Relaxed point defects in Y2Ti2O7 (Fd-3m)

Each is one defect in a periodic cell, named by the atoms that it adds and removes. Nearby atoms may have rearranged, and its site needn't be the most stable one. Unless it was free, the lattice is the bulk crystal's, which may come from another functional.

One O vacancy (O55Ti16Y16, charge +2), loosely relaxed in r2SCAN:
87
Lattice="0 10.0946 0 -10.0946 0 0 0 0 10.0946" pbc="T T T"
Y -10.077 0.01 0.002
Ti -2.482 2.523 0.002
Y -5.037 5.023 -0.001
Y -2.471 7.544 0.017
Ti -7.554 7.611 0.026
O -1.263 3.797 0.795
O -6.325 8.99 0.872
O -8.84 4.258 1.229
O -3.794 9.328 1.239
O -8.755 1.26 1.26
O -1.668 1.26 1.259
O -3.794 3.29 1.278
O -6.731 6.305 1.258
O -3.779 6.307 1.259
O -0.819 6.308 1.26
O -8.839 8.353 1.293
O -6.325 3.612 1.639
O -1.263 8.819 1.726
Y -10.078 2.516 2.513
Ti -7.56 5.013 2.497
Y -2.468 5.076 2.507
Ti -0.014 7.53 2.544
Y -5.042 7.583 2.519
Ti -2.485 10.092 2.529
Y -7.748 9.979 2.635
Ti -4.941 2.682 2.676
O -3.801 1.276 3.273
O -8.82 6.274 3.304
O -6.325 1.647 3.625
O -8.353 3.748 3.748
O -1.267 0.797 3.798
O -4.169 3.822 3.823
O -1.247 3.773 3.771
O -6.294 5.781 3.759
O -1.267 6.738 3.786
O -9.311 8.785 3.831
O -6.323 8.796 3.816
O -3.319 8.845 3.771
O -8.841 1.229 4.261
O -3.811 6.327 4.258
Y -5.041 0.004 5.021
Ti -7.557 2.495 5.006
Y -0.004 5.041 5.042
Y -2.467 2.513 5.078
Ti -5.077 5.087 5.089
Y -7.598 7.565 5.065
Ti -2.551 7.56 5.056
Ti -0.011 10.071 5.091
O -6.298 3.764 5.785
O -1.27 8.831 5.878
O -6.731 1.26 6.31
O -3.779 1.261 6.303
O -0.819 1.262 6.309
O -8.822 3.309 6.274
O -3.81 4.255 6.325
O -8.857 6.309 6.307
O -5.921 6.308 6.304
O -1.737 6.308 6.308
O -3.814 8.355 6.286
O -8.823 9.309 6.341
O -1.267 3.786 6.736
O -6.3 8.852 6.828
Y -2.471 0.015 7.54
Ti -0.008 2.545 7.528
Ti -5.078 7.524 7.525
Ti -7.554 0.026 7.609
Y -5.04 2.52 7.586
Y -7.599 5.059 7.56
Ti -2.552 5.052 7.564
Y -0.009 7.57 7.575
O -8.839 1.293 8.356
O -3.813 6.288 8.357
O -1.262 1.728 8.819
O -9.307 3.832 8.784
O -6.322 3.818 8.795
O -3.32 3.771 8.844
O -1.269 5.878 8.83
O -6.301 6.829 8.848
O -4.171 8.79 8.788
O -1.25 8.845 8.844
O -8.355 8.868 8.868
O -6.326 0.875 8.999
O -3.793 1.24 9.323
O -8.824 6.341 9.307
Ti -4.933 9.935 9.934
Y -7.744 2.637 9.981
Ti -0.008 5.092 10.071

One Y vacancy (O56Ti16Y15, charge -3), loosely relaxed in r2SCAN:
87
Lattice="0 10.0946 0 -10.0946 0 0 0 0 10.0946" pbc="T T T"
Ti -2.548 2.553 0
Y -2.392 7.707 0.135
O -1.259 3.789 0.813
O -6.307 8.835 0.813
O -3.757 6.335 1.244
O -8.798 1.294 1.287
O -5.801 1.258 1.251
O -1.944 1.347 1.343
O -3.814 3.404 1.259
O -8.838 4.294 1.254
O -6.691 6.28 1.26
O -0.811 6.314 1.257
O -8.747 8.151 1.343
O -3.781 9.285 1.257
O -6.316 3.778 1.764
O -1.342 8.751 1.951
Y -0.121 2.402 2.393
Y -7.693 9.971 2.396
Ti -2.546 0.008 2.544
Ti -5.076 2.513 2.514
Ti -7.58 5.022 2.513
Y -2.54 5.046 2.536
Ti -10.087 7.548 2.542
Y -5.048 7.553 2.536
O -3.813 1.262 3.407
O -8.831 6.281 3.407
O -1.257 0.82 3.783
O -6.321 1.758 3.769
O -8.337 3.774 3.77
O -4.224 3.79 3.788
O -1.248 3.762 3.76
O -6.303 5.87 3.788
O -1.264 6.691 3.812
O -9.276 8.837 3.783
O -6.333 8.844 3.758
O -3.402 8.83 3.812
O -3.789 6.303 4.227
O -8.837 1.258 4.292
Ti -10.093 0.001 5.045
Ti -7.58 2.515 5.023
Y -2.537 2.536 5.044
Ti -5.045 5.048 5.044
Y 0 5.049 5.047
Y -7.558 7.558 5.047
Y -5.045 10.089 5.045
Ti -2.51 7.582 5.062
O -1.257 8.841 5.798
O -6.302 3.791 5.862
O -3.759 1.246 6.33
O -6.689 1.265 6.276
O -0.814 1.26 6.309
O -8.827 3.405 6.278
O -3.789 4.227 6.301
O -8.844 6.332 6.333
O -5.867 6.303 6.302
O -1.756 6.322 6.319
O -3.775 8.335 6.316
O -8.836 9.28 6.309
O -1.261 3.815 6.683
O -6.28 8.832 6.684
Y -5.041 2.54 7.549
Ti -0.003 2.552 7.546
Ti -7.545 10.093 7.546
Y -7.55 5.05 7.553
Ti -2.513 5.077 7.576
Ti -5.018 7.584 7.573
Y -2.393 0.133 7.698
Y -9.966 7.695 7.696
O -8.748 1.347 8.142
O -3.777 6.317 8.326
O -1.342 1.947 8.749
O -8.148 8.753 8.749
O -6.309 0.815 8.831
O -9.28 3.786 8.832
O -6.329 3.76 8.843
O -3.401 3.816 8.83
O -1.255 5.804 8.836
O -6.279 6.693 8.83
O -4.291 8.839 8.836
O -1.289 8.804 8.801
O -3.783 1.262 9.278
O -8.833 6.311 9.278
Y -7.696 2.395 9.957
Ti -5.043 0.001 10.091
Ti -10.092 5.05 10.091
Y -5.046 5.05 10.091
Ti -7.541 7.548 10.09

One Ti vacancy (O56Ti15Y16, charge -4), loosely relaxed in r2SCAN:
87
Lattice="0 10.0946 0 -10.0946 0 0 0 0 10.0946" pbc="T T T"
Y -10.09 0.004 0.004
Ti -5.046 0 0
Ti -2.528 2.529 0
Y -5.046 5.048 0
Ti 0.001 5.048 -0.001
Ti -7.564 7.566 0
Y -7.547 2.546 0.055
O -1.261 3.782 0.802
O -6.312 8.832 0.802
O -3.806 3.328 1.214
O -6.766 6.287 1.214
O -3.783 6.307 1.225
O -8.836 1.258 1.258
O -5.873 1.263 1.264
O -1.71 1.266 1.266
O -8.83 4.222 1.264
O -0.803 6.314 1.262
O -8.828 8.383 1.266
O -3.78 9.292 1.262
O -1.264 8.829 1.708
O -6.284 3.809 1.754
Ti -2.528 -0.001 2.53
Y -7.546 0.059 2.548
Y -10.036 2.548 2.546
Ti 0 7.564 2.531
Ti -4.978 2.622 2.621
Y -2.568 5.047 2.571
Ti -7.472 5.114 2.619
Y -5.044 7.522 2.565
O -3.806 1.213 3.326
O -8.881 6.287 3.325
O -4.025 3.711 3.712
O -6.383 6.069 3.711
O -1.261 0.804 3.781
O -6.282 1.756 3.812
O -8.338 3.812 3.812
O -1.223 3.783 3.785
O -1.212 6.768 3.808
O -9.29 8.832 3.781
O -6.311 8.867 3.784
O -3.326 8.882 3.808
O -3.71 6.384 4.025
O -8.829 1.264 4.221
Ti -10.093 0 5.047
Y -5.047 0 5.048
Y -2.57 2.569 5.048
Y 0 5.048 5.049
Y -7.529 7.522 5.049
Ti -2.62 7.474 4.98
Ti -7.472 2.621 5.115
O -1.264 8.831 5.875
O -6.383 3.711 6.071
O -6.767 1.213 6.288
O -3.784 1.224 6.308
O -0.802 1.262 6.313
O -8.881 3.326 6.287
O -8.868 6.307 6.31
O -1.756 6.283 6.283
O -3.811 8.338 6.283
O -8.832 9.292 6.314
O -3.71 4.026 6.383
O -6.067 6.384 6.383
O -1.212 3.808 6.77
O -6.285 8.882 6.769
Y -5.045 2.568 7.523
Y -7.524 5.049 7.526
Ti -2.621 4.979 7.475
Ti -5.115 7.473 7.475
Y -0.052 7.544 7.541
Y -2.55 10.04 7.546
Ti -7.563 0 7.565
Ti 0.001 2.53 7.565
O -3.808 6.285 8.34
O -8.828 1.265 8.386
O -6.313 0.805 8.833
O -1.265 1.71 8.829
O -9.289 3.781 8.832
O -1.262 5.876 8.831
O -8.384 8.829 8.829
O -4.218 8.832 8.83
O -1.254 8.837 8.839
O -6.309 3.783 8.87
O -3.328 3.808 8.882
O -6.286 6.766 8.881
O -3.781 1.263 9.293
O -8.831 6.314 9.293
Y -2.55 7.544 10.043

One Ti vacancy (O56Ti15Y16, charge -3, atomic moments summing to 0.9 μB), loosely relaxed in r2SCAN:
87
Lattice="0 10.0946 0 -10.0946 0 0 0 0 10.0946" pbc="T T T"
Ti -5.046 0 0
Y -7.542 2.547 0.048
Ti -2.524 2.526 0
Y -5.043 5.047 0.003
Ti 0.001 5.047 -0.001
Ti -7.568 7.569 0.001
O -1.259 3.78 0.799
O -6.312 8.832 0.797
O -3.803 3.326 1.218
O -6.765 6.289 1.219
O -3.789 6.314 1.228
O -8.839 1.258 1.256
O -5.87 1.265 1.266
O -1.708 1.265 1.264
O -8.827 4.221 1.265
O -0.799 6.312 1.262
O -8.828 8.383 1.265
O -3.78 9.292 1.261
O -1.263 8.83 1.706
O -6.282 3.811 1.761
Ti -2.521 0 2.52
Y -7.542 0.057 2.545
Y -10.041 2.555 2.55
Ti -10.092 7.571 2.521
Ti -4.984 2.611 2.612
Y -2.568 5.043 2.553
Ti -7.483 5.107 2.611
Y -5.059 7.534 2.564
O -3.804 1.214 3.32
O -8.879 6.288 3.321
O -4.021 3.711 3.715
O -6.383 6.069 3.714
O -1.26 0.797 3.782
O -6.281 1.759 3.814
O -8.334 3.812 3.813
O -1.226 3.788 3.786
O -1.22 6.772 3.804
O -9.296 8.832 3.783
O -6.309 8.879 3.786
O -3.319 8.874 3.803
O -3.716 6.378 4.025
O -8.827 1.265 4.218
Ti -10.093 0 5.047
Y -2.559 2.557 5.047
Y -7.528 7.537 5.042
Ti -2.609 7.486 4.985
Y -5.042 0 5.051
Ti -7.484 2.61 5.111
Y -10.092 5.046 5.05
O -1.264 8.827 5.878
O -6.377 3.718 6.069
O -6.772 1.221 6.292
O -3.787 1.229 6.31
O -0.796 1.261 6.313
O -8.873 3.32 6.291
O -8.868 6.313 6.304
O -1.759 6.282 6.281
O -3.811 8.333 6.282
O -8.832 9.295 6.313
O -3.71 4.022 6.38
O -6.07 6.384 6.379
O -1.213 3.805 6.775
O -6.288 8.881 6.776
Y -5.042 2.567 7.541
Ti -2.61 4.985 7.484
Y -7.532 5.057 7.534
Ti -5.108 7.483 7.483
Y -0.052 7.538 7.547
Y -2.558 10.044 7.542
Ti 0 2.522 7.574
Ti -7.571 10.093 7.575
O -3.811 6.283 8.334
O -8.83 1.263 8.39
O -6.312 0.8 8.835
O -1.265 1.708 8.83
O -9.291 3.78 8.835
O -1.265 5.872 8.83
O -8.383 8.827 8.829
O -4.22 8.827 8.83
O -1.261 8.836 8.833
O -6.31 3.79 8.87
O -3.327 3.804 8.877
O -6.289 6.765 8.877
O -3.779 1.26 9.297
O -8.831 6.313 9.298
Y -2.547 7.542 10.046
Y 0 10.09 10.093

One interstitial Y atom (O56Ti16Y17, charge +3), loosely relaxed in r2SCAN:
89
Lattice="0 10.0946 0 -10.0946 0 0 0 0 10.0946" pbc="T T T"
Y -7.518 2.577 0.126
Ti -2.611 2.655 0.088
Ti -7.439 7.483 0.088
O -1.266 3.897 0.717
O -6.198 8.829 0.72
O -0.673 6.44 1.129
O -3.654 9.421 1.13
O -3.711 6.384 1.188
O -5.877 1.19 1.263
O -8.827 1.264 1.294
O -1.729 1.4 1.303
O -3.865 3.479 1.343
O -8.905 4.217 1.262
O -6.615 6.228 1.342
O -8.694 8.364 1.303
O -1.163 8.931 1.646
O -6.499 3.595 1.971
Y -2.059 5.254 2.312
Y -4.84 8.035 2.316
Ti -2.398 0.063 2.492
Y -5.021 5.074 2.499
Ti -10.031 7.696 2.492
Ti -5.161 2.209 2.638
Y -0.035 2.438 2.601
Ti -7.886 4.932 2.638
Y -7.651 10.053 2.601
O -3.787 1.189 3.353
O -8.905 6.307 3.353
O -1.266 6.847 3.673
O -6.272 8.766 3.75
O -3.244 8.827 3.673
O -1.253 0.831 3.802
O -1.327 3.818 3.75
O -9.264 8.84 3.802
O -6.376 1.542 3.851
O -8.553 3.717 3.851
O -4.495 3.595 3.976
O -6.5 5.598 3.976
O -3.867 6.228 4.094
O -8.866 1.227 4.278
Ti -2.612 7.482 4.915
Y -2.652 2.574 4.995
Y -7.515 7.447 4.99
Y -0.038 4.971 5.129
Ti -0.065 10.027 5.115
Y -5.127 10.055 5.129
Ti -7.691 2.403 5.167
Ti -5.162 4.933 5.362
O -1.298 8.794 5.821
O -6.376 3.718 6.029
O -1.731 6.266 6.17
O -3.826 8.364 6.171
O -6.803 1.228 6.342
O -0.813 1.232 6.337
O -3.819 1.262 6.302
O -8.867 3.292 6.341
O -8.828 6.278 6.302
O -8.861 9.28 6.337
O -3.787 4.216 6.382
O -5.879 6.307 6.382
O -1.253 3.768 6.739
O -6.326 8.84 6.741
Y -2.466 0.056 7.51
Ti -2.398 5.077 7.507
Y -10.034 7.629 7.516
Ti -5.016 7.697 7.508
Y -5.12 2.439 7.606
Ti -0.067 2.455 7.636
Y -7.655 4.968 7.606
Ti -7.638 10.028 7.637
O -3.654 6.44 8.245
O -8.861 1.233 8.383
O -1.162 5.922 8.732
O -4.171 8.932 8.733
O -6.327 0.833 8.824
O -9.262 3.767 8.824
O -3.247 3.897 8.837
O -6.196 6.85 8.838
O -1.192 8.903 8.763
O -1.299 1.749 8.87
O -6.273 3.819 8.896
O -8.345 8.796 8.871
O -3.826 1.4 9.3
O -8.694 6.269 9.297
Y -4.84 5.255 9.632
Y -10.038 0.06 10.036
Ti -5.017 0.065 9.968
Ti -10.029 5.078 9.967
Y -2.417 7.677 9.987

One interstitial Y atom (O56Ti16Y17, charge +2, atomic moments summing to 0.9 μB), loosely relaxed in r2SCAN:
89
Lattice="0 10.0946 0 -10.0946 0 0 0 0 10.0946" pbc="T T T"
Y -7.518 2.577 0.129
Ti -2.607 2.641 0.081
Ti -7.45 7.486 0.082
O -1.235 3.877 0.744
O -6.218 8.855 0.749
O -0.677 6.433 1.127
O -3.662 9.414 1.13
O -5.88 1.213 1.237
O -8.883 4.221 1.24
O -3.715 6.381 1.197
O -8.829 1.265 1.291
O -1.73 1.391 1.298
O -8.703 8.36 1.297
O -3.838 3.52 1.355
O -6.586 6.253 1.356
O -1.168 8.926 1.647
O -6.521 3.58 1.977
Y -2.07 5.234 2.304
Y -4.859 8.021 2.313
Ti -2.412 0.063 2.499
Y -5.036 5.055 2.515
Ti -10.034 7.685 2.494
Ti -5.136 2.243 2.613
Y -0.039 2.446 2.592
Ti -7.856 4.949 2.62
Y -7.64 10.055 2.586
O -3.774 1.192 3.366
O -8.905 6.313 3.361
O -1.277 6.839 3.666
O -3.253 8.818 3.669
O -1.248 0.826 3.798
O -6.374 1.543 3.845
O -8.558 3.72 3.845
O -1.33 3.812 3.755
O -9.264 8.841 3.798
O -6.284 8.763 3.758
O -4.486 3.595 4.011
O -6.503 5.605 4.006
O -3.871 6.228 4.106
O -8.868 1.223 4.268
Ti -2.621 7.471 4.909
Y -2.653 2.58 5.009
Y -7.515 7.442 5.007
Ti -7.686 2.4 5.12
Y -0.029 4.97 5.116
Ti -0.072 10.016 5.098
Y -5.127 10.069 5.111
Ti -5.163 4.931 5.374
O -1.298 8.791 5.823
O -6.375 3.718 6.043
O -1.728 6.266 6.168
O -3.823 8.371 6.17
O -6.803 1.231 6.334
O -0.817 1.227 6.329
O -3.825 1.263 6.307
O -8.863 3.291 6.331
O -8.83 6.269 6.307
O -8.864 9.273 6.331
O -3.789 4.219 6.401
O -5.876 6.306 6.402
O -1.253 3.765 6.732
O -6.328 8.84 6.733
Y -2.475 0.044 7.499
Ti -2.387 5.081 7.516
Y -10.036 7.618 7.517
Ti -5.011 7.709 7.516
Y -5.132 2.434 7.605
Ti -0.064 2.453 7.616
Y -7.661 4.952 7.6
Ti -7.638 10.03 7.621
O -3.645 6.448 8.244
O -8.865 1.229 8.375
O -1.154 5.925 8.731
O -4.169 8.94 8.733
O -6.334 0.828 8.811
O -9.266 3.759 8.811
O -3.232 3.91 8.847
O -1.193 8.901 8.764
O -1.297 1.739 8.858
O -6.272 3.822 8.906
O -6.18 6.869 8.851
O -8.353 8.798 8.862
O -3.841 1.413 9.306
O -8.681 6.256 9.299
Y -4.83 5.263 9.631
Y -10.042 0.065 10.037
Ti -5.036 0.072 9.983
Ti -10.024 5.057 9.978
Y -2.418 7.681 10.014

One interstitial Ti atom (O56Ti17Y16, charge +4), loosely relaxed in r2SCAN:
89
Lattice="0 10.0946 0 -10.0946 0 0 0 0 10.0946" pbc="T T T"
O -1.257 3.783 0.777
O -6.309 8.833 0.778
O -5.872 1.243 1.238
O -8.84 1.253 1.248
O -3.759 3.363 1.233
O -8.848 4.221 1.238
O -6.736 6.329 1.236
O -3.776 6.321 1.248
O -1.737 1.271 1.266
O -0.785 6.298 1.268
O -8.823 8.358 1.267
O -3.794 9.306 1.267
O -1.26 8.833 1.68
O -6.309 3.778 1.841
Ti -4.823 2.316 2.296
Ti -7.78 5.265 2.308
Y -0.04 2.496 2.494
Y -2.472 5.079 2.486
Y -5.019 7.62 2.492
Ti -0.041 7.61 2.511
Y -7.598 10.051 2.494
Ti -2.484 10.053 2.512
O -3.765 1.243 3.344
O -8.851 6.328 3.349
O -1.262 0.787 3.781
O -6.313 1.835 3.786
O -8.257 3.779 3.782
Ti -6.316 3.771 3.786
O -4.371 3.777 3.781
O -1.264 3.785 3.78
O -6.31 5.718 3.779
O -1.26 6.79 3.782
O -9.307 8.833 3.782
O -6.308 8.832 3.782
O -3.305 8.834 3.782
O -8.854 1.239 4.211
O -3.764 6.329 4.207
Y -2.483 2.497 5.073
Y -0.046 5.075 5.071
Y -7.6 7.621 5.075
Ti -2.486 7.608 5.059
Y -5.02 10.054 5.07
Ti -0.043 10.052 5.055
Ti -4.839 5.265 5.249
Ti -7.795 2.302 5.269
O -6.316 3.78 5.727
O -1.263 8.832 5.883
O -6.739 1.24 6.328
O -3.779 1.254 6.313
O -0.783 1.271 6.295
O -8.858 3.359 6.327
O -3.77 4.222 6.32
O -8.845 6.32 6.313
O -5.879 6.329 6.321
O -1.736 6.299 6.294
O -3.795 8.356 6.294
O -8.824 9.308 6.296
O -1.265 3.784 6.779
O -6.309 8.834 6.78
Y -5.019 2.494 7.614
Ti -0.042 2.514 7.609
Y -7.598 5.075 7.604
Ti -2.487 5.055 7.608
Ti -5.038 7.613 7.609
Y -0.009 7.578 7.579
Ti -7.582 10.052 7.612
Y -2.517 10.089 7.569
O -8.823 1.272 8.35
O -3.797 6.299 8.35
O -6.31 0.786 8.83
O -1.261 1.683 8.828
O -9.306 3.784 8.83
O -6.309 3.788 8.828
O -3.305 3.784 8.825
O -1.263 5.885 8.828
O -6.309 6.79 8.827
O -8.41 8.833 8.83
O -4.207 8.833 8.827
O -1.264 8.835 8.828
O -3.794 1.271 9.304
O -8.823 6.3 9.301
Y -7.6 2.498 10.046
Y -5.015 5.079 10.04
Ti -2.482 2.505 10.05
Ti -0.041 5.055 10.052
Ti -7.586 7.607 10.053
Y -2.516 7.581 10.084
Ti -5.041 10.053 10.054
Y -0.006 10.085 10.083

One interstitial Ti atom (O56Ti17Y16, charge +3, atomic moments summing to 0.9 μB), loosely relaxed in r2SCAN:
89
Lattice="0 10.0946 0 -10.0946 0 0 0 0 10.0946" pbc="T T T"
O -1.258 3.79 0.781
O -6.305 8.835 0.781
O -5.864 1.252 1.231
O -3.766 3.378 1.237
O -8.842 4.231 1.231
O -6.717 6.327 1.237
O -3.766 6.327 1.237
O -8.84 1.256 1.252
O -1.733 1.274 1.263
O -0.79 6.304 1.262
O -8.82 8.361 1.263
O -3.79 9.303 1.262
O -1.256 8.838 1.676
O -6.343 3.75 1.875
Ti -4.843 2.349 2.314
Ti -7.746 5.251 2.315
Y -0.035 2.495 2.508
Y -2.466 5.094 2.472
Y -5.001 7.623 2.474
Ti -0.034 7.61 2.51
Y -7.598 10.061 2.506
Ti -2.485 10.059 2.511
O -3.76 1.252 3.334
O -8.842 6.335 3.334
O -1.274 0.788 3.782
O -6.305 1.743 3.778
O -8.35 3.79 3.778
O -4.401 3.75 3.816
O -1.282 3.789 3.777
O -6.341 5.692 3.814
O -1.258 6.787 3.777
O -9.306 8.82 3.783
O -6.306 8.812 3.777
O -3.308 8.835 3.776
Ti -6.398 3.694 3.872
O -8.877 1.218 4.177
O -3.766 6.328 4.189
Ti -0.02 10.075 5.042
Y -2.509 2.505 5.062
Y -0.034 5.059 5.069
Y -7.594 7.589 5.066
Ti -2.477 7.616 5.059
Y -5.035 10.062 5.069
Ti -7.776 2.318 5.248
Ti -4.843 5.252 5.219
O -6.305 3.79 5.823
O -1.261 8.833 5.875
O -6.706 1.218 6.349
O -3.78 1.255 6.31
O -0.793 1.27 6.295
O -8.877 3.389 6.348
O -3.759 4.231 6.314
O -8.84 6.313 6.311
O -5.864 6.336 6.314
O -1.733 6.303 6.292
O -3.791 8.361 6.291
O -8.824 9.302 6.295
O -1.274 3.784 6.779
O -6.311 8.821 6.779
Y -2.507 0.002 7.562
Y -5.035 2.494 7.601
Ti -0.02 2.525 7.585
Y -7.597 5.059 7.599
Ti -2.485 5.056 7.602
Y -10.092 7.585 7.565
Ti -5.039 7.611 7.6
Ti -7.571 10.076 7.586
O -8.824 1.27 8.358
O -3.791 6.304 8.356
O -6.311 0.788 8.841
O -1.261 1.692 8.828
O -9.306 3.784 8.841
O -6.305 3.788 8.849
O -3.308 3.79 8.825
O -1.256 5.891 8.823
O -6.304 6.787 8.825
O -8.402 8.833 8.828
O -4.204 8.838 8.823
O -1.254 8.84 8.821
O -3.791 1.275 9.3
O -8.82 6.303 9.298
Ti -2.477 2.506 10.044
Y -5.001 5.094 10.033
Ti -7.587 7.616 10.043
Y -10.091 0.003 10.074
Y -7.592 2.505 10.075
Ti -0.034 5.055 10.051
Y -2.509 7.588 10.075
Ti -5.039 10.059 10.052

O in place of one Y atom (O57Ti16Y15, charge +1), loosely relaxed in r2SCAN:
88
Lattice="0 10.0946 0 -10.0946 0 0 0 0 10.0946" pbc="T T T"
O -0.884 0.829 0.018
Ti -2.774 2.782 0.002
Ti -10.063 5.019 0.021
Y -5.158 5.101 0.046
Ti -7.554 7.546 0.001
Y -2.424 7.624 0.087
O -1.295 3.687 0.846
O -6.3 8.835 0.787
O -1.712 1.162 1.028
O -5.847 1.272 1.224
O -3.754 9.333 1.249
O -8.843 1.322 1.314
O -3.857 3.4 1.285
O -8.856 4.308 1.303
O -0.839 6.245 1.295
O -6.712 6.303 1.282
O -3.78 6.313 1.263
O -8.769 8.139 1.329
O -6.324 3.799 1.776
O -1.362 8.714 1.926
Y -7.731 9.932 2.339
Ti -5.145 2.467 2.531
Y -5.082 7.526 2.539
Ti -0.001 7.532 2.535
Y -9.916 2.602 2.633
Ti -7.541 5.071 2.563
Y -2.529 5.07 2.585
Ti -2.581 9.938 2.68
O -3.785 1.267 3.253
O -8.844 6.295 3.432
O -1.267 0.851 3.717
O -6.371 8.848 3.717
O -6.331 1.713 3.781
O -8.329 3.788 3.803
O -4.255 3.76 3.803
O -1.24 3.808 3.837
O -6.3 5.884 3.8
O -1.274 6.707 3.822
O -3.434 8.81 3.832
O -9.32 8.864 3.769
O -3.782 6.292 4.233
O -8.872 1.316 4.35
Y -5.144 0.021 5.013
Ti -0.009 0.006 5.047
Ti -7.519 2.506 5.04
Y -2.529 2.534 5.059
Ti -5.009 5.011 5.051
Y -0.005 5.139 5.073
Ti -2.504 7.511 5.075
Y -7.578 7.583 5.052
O -1.311 8.856 5.76
O -6.298 3.783 5.87
O -3.815 1.24 6.271
O -6.713 1.275 6.277
O -8.818 3.434 6.284
O -3.769 4.255 6.311
O -5.878 6.298 6.316
O -1.7 6.314 6.322
O -3.777 8.315 6.311
O -8.859 9.304 6.31
O -0.865 1.249 6.383
O -8.841 6.364 6.371
O -6.286 8.841 6.661
O -1.291 3.756 6.859
Ti -9.95 2.568 7.421
Y -5.077 2.531 7.532
Y -7.499 5.1 7.547
Y -2.596 9.913 7.468
Ti -7.529 10.066 7.55
Ti -2.469 5.135 7.577
Ti -5.055 7.533 7.562
Y -9.947 7.703 7.746
O -8.726 1.336 8.157
O -3.762 6.354 8.336
O -8.149 8.742 8.75
O -6.262 0.823 8.8
O -3.43 3.87 8.834
O -6.287 6.692 8.842
O -1.335 8.811 8.783
O -4.315 8.863 8.803
O -9.377 3.706 8.873
O -6.349 3.762 8.85
O -1.264 5.829 8.874
O -1.178 1.658 9.093
O -3.705 1.302 9.265
O -8.826 6.27 9.302
Y -7.671 2.375 9.976
Ti -5.033 10.072 10.09

O in place of one Y atom (O57Ti16Y15, charge -1), loosely relaxed in r2SCAN:
88
Lattice="0 10.0946 0 -10.0946 0 0 0 0 10.0946" pbc="T T T"
Ti -2.736 2.745 0.004
Ti -0.003 5.031 0.04
Y -5.134 5.077 0.045
Ti -7.543 7.537 0.004
Y -2.399 7.68 0.123
O -1.325 3.808 0.82
O -6.29 8.818 0.807
O -1.704 1.306 1.152
O -3.774 6.324 1.248
O -3.746 9.326 1.228
O -5.823 1.253 1.258
O -3.847 3.387 1.296
O -8.864 4.304 1.307
O -6.702 6.279 1.277
O -0.818 6.321 1.268
O -8.752 8.144 1.332
O -8.746 1.337 1.364
O -6.321 3.786 1.779
O -1.328 8.762 1.928
Y -7.684 9.924 2.361
Y -10.016 2.522 2.544
Y -5.08 7.526 2.544
Ti -5.132 2.468 2.554
Ti -7.556 5.031 2.555
Y -2.511 5.081 2.553
Ti -10.064 7.553 2.554
Ti -2.564 9.987 2.602
O -3.78 1.278 3.305
O -8.844 6.288 3.428
O -1.269 0.858 3.739
O -6.323 1.714 3.803
O -8.344 3.773 3.799
O -4.25 3.776 3.799
O -1.254 3.794 3.807
O -6.31 5.874 3.803
O -1.277 6.708 3.805
O -6.337 8.837 3.754
O -3.413 8.823 3.797
O -9.289 8.867 3.777
O -3.796 6.307 4.233
O -8.87 1.308 4.356
Y -5.096 0.002 5.041
Y -7.579 7.576 5.045
Ti -0.033 0.033 5.051
Ti -7.551 2.504 5.054
Y -2.534 2.524 5.052
Ti -5.017 5.022 5.053
Y -0.004 5.093 5.059
Ti -2.507 7.551 5.065
O -1.307 8.865 5.734
O -6.311 3.794 5.875
O -3.799 1.245 6.3
O -6.712 1.27 6.294
O -8.83 3.406 6.312
O -3.783 4.244 6.313
O -8.828 6.323 6.342
O -5.87 6.303 6.316
O -1.704 6.313 6.3
O -3.773 8.341 6.312
O -8.869 9.276 6.311
O -0.862 1.254 6.365
O -6.292 8.834 6.663
O -1.288 3.759 6.803
Ti -9.987 2.551 7.505
Ti -7.547 10.039 7.539
Y -5.075 2.513 7.55
Y -7.501 5.085 7.556
Ti -2.463 5.121 7.556
Ti -5.017 7.542 7.574
Y -2.533 10.022 7.575
Y -9.923 7.658 7.734
O -8.767 1.308 8.158
O -3.757 6.34 8.323
O -1.36 8.691 8.695
O -6.328 0.802 8.826
O -3.405 3.853 8.819
O -1.242 5.791 8.84
O -6.266 6.683 8.844
O -8.148 8.733 8.757
O -4.314 8.87 8.804
O -9.346 3.719 8.886
O -6.338 3.754 8.855
O -1.318 1.685 8.97
O -3.817 1.326 9.295
O -8.812 6.268 9.291
Y -7.703 2.365 9.949
Ti -5.044 0.016 10.075
O -0.976 0.794 10.087
